Relaxed crystal structures

BaCuZnF7 (P21/c), relaxed in r2SCAN+U:
{"group": "P2_1/c", "cell": {"a": 5.516, "b": 9.82, "c": 9.494, "beta": 93.06}, "sites": [["Ba", "4e", 0.2415, 0.182, 0.0002], ["Cu", "4e", 0.305, 0.614, 0.1871], ["Zn", "4e", 0.1966, 0.6011, 0.8114], ["F", "4e", 0.0252, 0.7067, 0.2483], ["F", "4e", 0.1176, 0.5437, 0.6231], ["F", "4e", 0.1388, 0.0466, 0.63], ["F", "4e", 0.2396, 0.6911, 0.0029], ["F", "4e", 0.3851, 0.5433, 0.3645], ["F", "4e", 0.395, 0.0558, 0.3777], ["F", "4e", 0.4768, 0.724, 0.7463]]}

BaCuCdF7 (P21/c), relaxed in r2SCAN+U:
{"group": "P2_1/c", "cell": {"a": 5.514, "b": 10.697, "c": 9.354, "beta": 92.27}, "sites": [["Ba", "4e", 0.2336, 0.1576, -0.018], ["Cu", "4e", 0.3084, 0.6494, 0.1988], ["Cd", "4e", 0.2147, 0.5782, 0.8582], ["F", "4e", 0.0263, 0.7255, 0.2698], ["F", "4e", 0.1133, 0.5295, 0.6408], ["F", "4e", 0.1545, -0.0098, 0.6102], ["F", "4e", 0.2308, 0.7323, 0.0246], ["F", "4e", 0.3943, 0.5558, 0.3604], ["F", "4e", 0.4053, 0.1014, 0.3946], ["F", "4e", 0.4953, 0.7123, 0.7716]]}

RaCuZnF7 (P21/c), relaxed in r2SCAN+U:
{"group": "P2_1/c", "cell": {"a": 5.6, "b": 9.936, "c": 9.608, "beta": 93.04}, "sites": [["Ra", "4e", 0.2436, 0.1852, 0.0009], ["Cu", "4e", 0.3015, 0.6129, 0.1867], ["Zn", "4e", 0.1988, 0.6022, 0.8106], ["F", "4e", 0.0284, 0.7067, 0.2472], ["F", "4e", 0.1244, 0.5454, 0.6248], ["F", "4e", 0.1325, 0.045, 0.6321], ["F", "4e", 0.2409, 0.6867, 0.0023], ["F", "4e", 0.376, 0.5444, 0.3627], ["F", "4e", 0.4026, 0.0511, 0.3743], ["F", "4e", 0.471, 0.7265, 0.7446]]}

SrCuZnF7 (P21/c), relaxed in r2SCAN+U:
{"group": "P2_1/c", "cell": {"a": 5.368, "b": 9.654, "c": 9.279, "beta": 92.92}, "sites": [["Sr", "4e", 0.234, 0.1708, -0.0031], ["Cu", "4e", 0.3076, 0.6198, 0.1902], ["Zn", "4e", 0.1962, 0.5957, 0.816], ["F", "4e", 0.0166, 0.7095, 0.2541], ["F", "4e", 0.1072, 0.54, 0.622], ["F", "4e", 0.1471, 0.0441, 0.6283], ["F", "4e", 0.2272, 0.6997, 0.0058], ["F", "4e", 0.4003, 0.5451, 0.37], ["F", "4e", 0.3862, 0.0679, 0.3843], ["F", "4e", 0.4855, 0.7168, 0.7506]]}

RaCuCdF7 (P21/c), relaxed in r2SCAN+U:
{"group": "P2_1/c", "cell": {"a": 5.626, "b": 10.736, "c": 9.499, "beta": 92.39}, "sites": [["Ra", "4e", 0.237, 0.1629, -0.0153], ["Cu", "4e", 0.3047, 0.6444, 0.1969], ["Cd", "4e", 0.2121, 0.5803, 0.8538], ["F", "4e", 0.0296, 0.722, 0.2663], ["F", "4e", 0.1196, 0.5328, 0.6399], ["F", "4e", 0.1501, -0.005, 0.6117], ["F", "4e", 0.2332, 0.7257, 0.0229], ["F", "4e", 0.385, 0.5546, 0.3587], ["F", "4e", 0.4128, 0.0937, 0.3903], ["F", "4e", 0.4862, 0.7164, 0.7681]]}

SrCuCdF7 (P21/c), relaxed in r2SCAN+U:
{"group": "P2_1/c", "cell": {"a": 5.323, "b": 10.547, "c": 9.155, "beta": 91.41}, "sites": [["Sr", "4e", 0.2263, 0.1481, -0.0217], ["Cu", "4e", 0.3114, 0.6564, 0.2002], ["Cd", "4e", 0.2173, 0.5719, 0.8601], ["F", "4e", 0.0152, 0.7284, 0.2755], ["F", "4e", 0.0994, 0.5245, 0.6378], ["F", "4e", 0.1677, -0.0108, 0.612], ["F", "4e", 0.2121, 0.7371, 0.0251], ["F", "4e", 0.4146, 0.5612, 0.3636], ["F", "4e", 0.3921, 0.1165, 0.4039], ["F", "4e", 0.503, 0.7017, 0.7667]]}
